Relaxed structures: Im-3m Nb(111) on P63/mmc Sc2O2S(0001)

4 cells of Nb(111) on 7 of Sc2O2S(0001), with [1-10] along [5-4-10]; the film is strained by +0.2% and +0.2% in the plane and −0.1% along its normal. The learned potential PET-MAD placed the film on the substrate, for up to three pairs of terminations. DFT then relaxed up to 6 Å on each side of the interface, with the rest of the substrate held and the rest of the film rigid, and the same atoms of each slab alone.

The interface (Nb52O42S21Sc42), relaxed in r2SCAN+rVV10:
157
Lattice="-1.7637 9.1644 0 -7.0548 -6.1096 0 0 0 43.2" pbc="T T F"
O -7.058 -4.072 6.648
O -5.294 -1.017 6.648
O -1.766 -1.017 6.648
O -7.057 2.038 6.648
O -3.53 2.038 6.648
O -5.294 5.092 6.648
O -1.766 5.092 6.648
Sc -7.059 -2.037 7.225
Sc -3.532 -2.037 7.225
Sc -5.295 1.018 7.225
Sc -1.768 1.018 7.225
Sc -7.059 4.072 7.225
Sc -3.532 4.073 7.225
Sc -1.768 7.127 7.225
S -5.295 -3.056 9.008
S -7.059 -0.001 9.008
S -3.531 -0.001 9.008
S -0.004 -0.001 9.008
S -5.295 3.054 9.008
S -1.768 3.054 9.008
S -3.531 6.108 9.008
Sc -7.058 -2.038 10.796
Sc -3.531 -2.038 10.796
Sc -5.294 1.017 10.796
Sc -1.767 1.016 10.796
Sc -7.058 4.071 10.796
Sc -3.531 4.071 10.796
Sc -1.767 7.126 10.796
O -7.059 -4.073 11.312
O -5.295 -1.019 11.312
O -1.768 -1.019 11.312
O -7.059 2.036 11.312
O -3.531 2.036 11.312
O -5.295 5.091 11.312
O -1.768 5.091 11.312
O -7.055 -2.036 12.943
O -3.527 -2.037 12.943
O -5.291 1.018 12.943
O -1.764 1.018 12.943
O -7.055 4.073 12.943
O -3.527 4.073 12.943
O -1.764 7.128 12.943
Sc -7.055 -4.073 13.466
Sc -5.291 -1.018 13.466
Sc -1.764 -1.018 13.466
Sc -7.055 2.037 13.466
Sc -3.527 2.037 13.466
Sc -5.291 5.091 13.466
Sc -1.764 5.091 13.466
S -5.291 -3.055 15.259
S -7.055 0 15.259
S -3.527 0 15.259
S 0 0 15.259
S -5.291 3.055 15.259
S -1.764 3.055 15.259
S -3.527 6.11 15.259
Sc -7.055 -4.073 17.051
Sc -5.291 -1.018 17.051
Sc -1.764 -1.018 17.051
Sc -7.055 2.037 17.051
Sc -3.527 2.037 17.051
Sc -5.291 5.091 17.051
Sc -1.764 5.091 17.051
O -7.055 -2.036 17.575
O -3.527 -2.037 17.575
O -5.291 1.018 17.575
O -1.764 1.018 17.575
O -7.055 4.073 17.575
O -3.527 4.073 17.575
O -1.764 7.128 17.575
O -7.043 -4.08 19.202
O -5.284 -1.02 19.198
O -1.765 -1.013 19.199
O -7.056 2.048 19.203
O -3.531 2.03 19.199
O -5.3 5.083 19.202
O -1.763 5.09 19.198
Sc -7.051 -2.034 19.717
Sc -3.529 -2.038 19.721
Sc -5.29 1.018 19.721
Sc -1.763 1.016 19.722
Sc -7.054 4.072 19.727
Sc -3.525 4.067 19.717
Sc -1.768 7.127 19.717
S -5.293 -3.043 21.539
S -7.018 0.031 21.467
S -5.276 3.048 21.542
S -1.751 3.004 21.468
S -3.573 6.122 21.469
S -1.774 9.152 21.545
S -3.525 -0.002 21.562
Sc -7.047 -1.89 23.219
Sc -3.403 3.993 23.218
Sc -1.891 7.055 23.223
Sc -3.597 -2.072 23.309
Sc -1.695 0.967 23.32
Sc -5.278 1.09 23.309
Sc -7.053 4.064 23.407
O -1.763 5.087 23.582
O -7.054 -3.962 23.793
O -7.143 1.966 23.788
O -5.196 5.042 23.791
O -1.925 -1.072 24.07
O -5.248 -0.861 24.069
O -3.405 1.916 24.064
Nb -3.531 -0.003 25.434
Nb -7.178 -3.48 25.765
Nb -7.494 1.646 25.767
Nb -4.728 4.895 25.767
Nb -6.116 -0.698 26.201
Nb -2.845 2.586 26.181
Nb -3.4 7.281 26.19
Nb -7.081 4.087 26.762
Nb -1.779 5.08 27.195
Nb -0.935 0.466 27.35
Nb -5.242 2.035 27.332
Nb -4.441 -2.494 27.354
Nb -3.531 0.001 28.203
Nb -7.164 -3.021 28.393
Nb -7.909 1.448 28.401
Nb -4.361 4.669 28.397
Nb -6.161 -0.542 29.225
Nb -2.716 2.562 29.23
Nb -3.5 7.177 29.238
Nb -7.072 4.097 29.382
Nb -4.404 -2.502 30.243
Nb -0.947 0.515 30.242
Nb -5.273 2.017 30.233
Nb -1.772 5.113 30.221
Nb -7.057 -3.022 31.161
Nb -3.529 0.033 31.161
Nb -7.939 1.56 31.161
Nb -4.411 4.615 31.161
Nb -6.176 -0.476 32.102
Nb -2.649 2.579 32.102
Nb -7.058 4.106 32.102
Nb -3.531 7.161 32.102
Nb -4.414 -2.512 33.059
Nb -0.887 0.543 33.059
Nb -5.296 2.07 33.059
Nb -1.768 5.125 33.059
Nb -7.059 -3.02 33.972
Nb -3.531 0.035 33.972
Nb -7.941 1.562 33.972
Nb -4.413 4.617 33.972
Nb -6.172 -0.476 35.032
Nb -2.645 2.579 35.032
Nb -7.054 4.106 35.032
Nb -3.527 7.161 35.032
Nb -4.408 -2.514 35.839
Nb -0.88 0.541 35.839
Nb -5.289 2.068 35.839
Nb -1.762 5.123 35.839
Nb -7.058 -3.019 36.532
Nb -3.53 0.036 36.532
Nb -7.94 1.563 36.532
Nb -4.412 4.618 36.532

The strained slab of Im-3m Nb(111) alone (Nb52), relaxed in r2SCAN+rVV10:
52
Lattice="-1.7637 9.1644 0 -7.0548 -6.1096 0 0 0 24" pbc="T T F"
Nb -7.068 -3.074 6.666
Nb -3.541 -0.021 6.666
Nb -7.951 1.509 6.666
Nb -4.421 4.562 6.666
Nb -6.182 -0.515 7.348
Nb -2.655 2.539 7.348
Nb -7.064 4.066 7.347
Nb -3.537 7.122 7.347
Nb -0.897 0.484 8.15
Nb -5.306 2.011 8.15
Nb -1.779 5.066 8.15
Nb -4.424 -2.571 8.15
Nb -7.068 -3.073 9.22
Nb -3.54 -0.018 9.22
Nb -7.95 1.51 9.221
Nb -4.422 4.564 9.22
Nb -6.185 -0.524 10.101
Nb -2.657 2.531 10.101
Nb -7.066 4.059 10.101
Nb -3.539 7.113 10.101
Nb -4.423 -2.568 11.062
Nb -0.896 0.486 11.061
Nb -5.305 2.014 11.062
Nb -1.778 5.069 11.061
Nb -7.06 -3.052 12
Nb -3.533 0.003 12
Nb -7.942 1.53 12
Nb -4.415 4.585 12
Nb -6.18 -0.506 12.941
Nb -2.652 2.549 12.941
Nb -7.062 4.076 12.941
Nb -3.534 7.131 12.941
Nb -4.418 -2.542 13.898
Nb -0.89 0.513 13.898
Nb -5.299 2.04 13.898
Nb -1.772 5.095 13.898
Nb -7.062 -3.05 14.811
Nb -3.535 0.005 14.811
Nb -7.944 1.533 14.811
Nb -4.417 4.587 14.811
Nb -6.176 -0.506 15.871
Nb -2.648 2.549 15.871
Nb -7.058 4.077 15.871
Nb -3.53 7.131 15.871
Nb -4.411 -2.544 16.678
Nb -0.884 0.511 16.678
Nb -5.293 2.039 16.678
Nb -1.766 5.093 16.678
Nb -7.061 -3.049 17.371
Nb -3.534 0.006 17.371
Nb -7.943 1.534 17.371
Nb -4.416 4.588 17.371
